Relaxed crystal structures

PdP2 (Cmce), relaxed in rev-vdW-DF2:
{"group": "Cmce", "cell": {"a": 7.227, "b": 8.422, "c": 3.255}, "sites": [["Pd", "4a", 0, 0, 0], ["P", "8e", 0.25, 0.1606, 0.25]]}

WP2 (Cmce), relaxed in rev-vdW-DF2:
{"group": "Cmce", "cell": {"a": 4.532, "b": 6.017, "c": 6.802}, "sites": [["W", "4a", 0, 0, 0], ["P", "8f", 0, 0.1192, 0.357]]}

OsP2 (Cmce), relaxed in rev-vdW-DF2:
{"group": "Cmce", "cell": {"a": 4.604, "b": 6.1, "c": 6.205}, "sites": [["Os", "4a", 0, 0, 0], ["P", "8f", 0, 0.1318, 0.3706]]}

PtSi2 (Cmce), relaxed in rev-vdW-DF2:
{"group": "Cmce", "cell": {"a": 4.635, "b": 6.359, "c": 6.402}, "sites": [["Pt", "4a", 0, 0, 0], ["Si", "8f", 0, 0.1376, 0.3674]]}

PtGe2 (Cmce), relaxed in optB86b-vdW:
{"group": "Cmce", "cell": {"a": 4.854, "b": 6.576, "c": 6.595}, "sites": [["Pt", "4a", 0, 0, 0], ["Ge", "8f", 0, 0.1416, 0.3664]]}

IrSi2 (Cmce), relaxed in rev-vdW-DF2:
{"group": "Cmce", "cell": {"a": 4.416, "b": 6.326, "c": 6.47}, "sites": [["Ir", "4a", 0, 0, 0], ["Si", "8f", 0, 0.1371, 0.3648]]}

RuAs2 (Cmce), relaxed in rev-vdW-DF2:
{"group": "Cmce", "cell": {"a": 4.789, "b": 6.405, "c": 6.537}, "sites": [["Ru", "4a", 0, 0, 0], ["As", "8f", 0, 0.1387, 0.3654]]}

AuGe2 (Pbca), relaxed in optB86b-vdW:
{"group": "Pbca", "cell": {"a": 6.475, "b": 6.451, "c": 5.683}, "sites": [["Au", "4a", 0, 0, 0], ["Ge", "8c", 0.1307, 0.1271, 0.4244]]}

CuSi2 (Cmce), relaxed in optB86b-vdW:
{"group": "Cmce", "cell": {"a": 4.673, "b": 6.126, "c": 6.129}, "sites": [["Cu", "4a", 0, 0, 0], ["Si", "8f", 0, 0.1403, 0.3628]]}

AuGe2 (Pbca), relaxed in rev-vdW-DF2:
{"group": "Pbca", "cell": {"a": 6.499, "b": 6.47, "c": 5.691}, "sites": [["Au", "4a", 0, 0, 0], ["Ge", "8c", 0.131, 0.1272, 0.4247]]}

RhP2 (Pa-3), relaxed in optB86b-vdW:
{"group": "Pa-3", "cell": {"a": 5.683}, "sites": [["Rh", "4a", 0, 0, 0], ["P", "8c", 0.3893, 0.3893, 0.3893]]}

AuSi2 (Pbca), relaxed in rev-vdW-DF2:
{"group": "Pbca", "cell": {"a": 6.219, "b": 6.224, "c": 5.531}, "sites": [["Au", "4a", 0, 0, 0], ["Si", "8c", 0.1261, 0.1249, 0.4269]]}
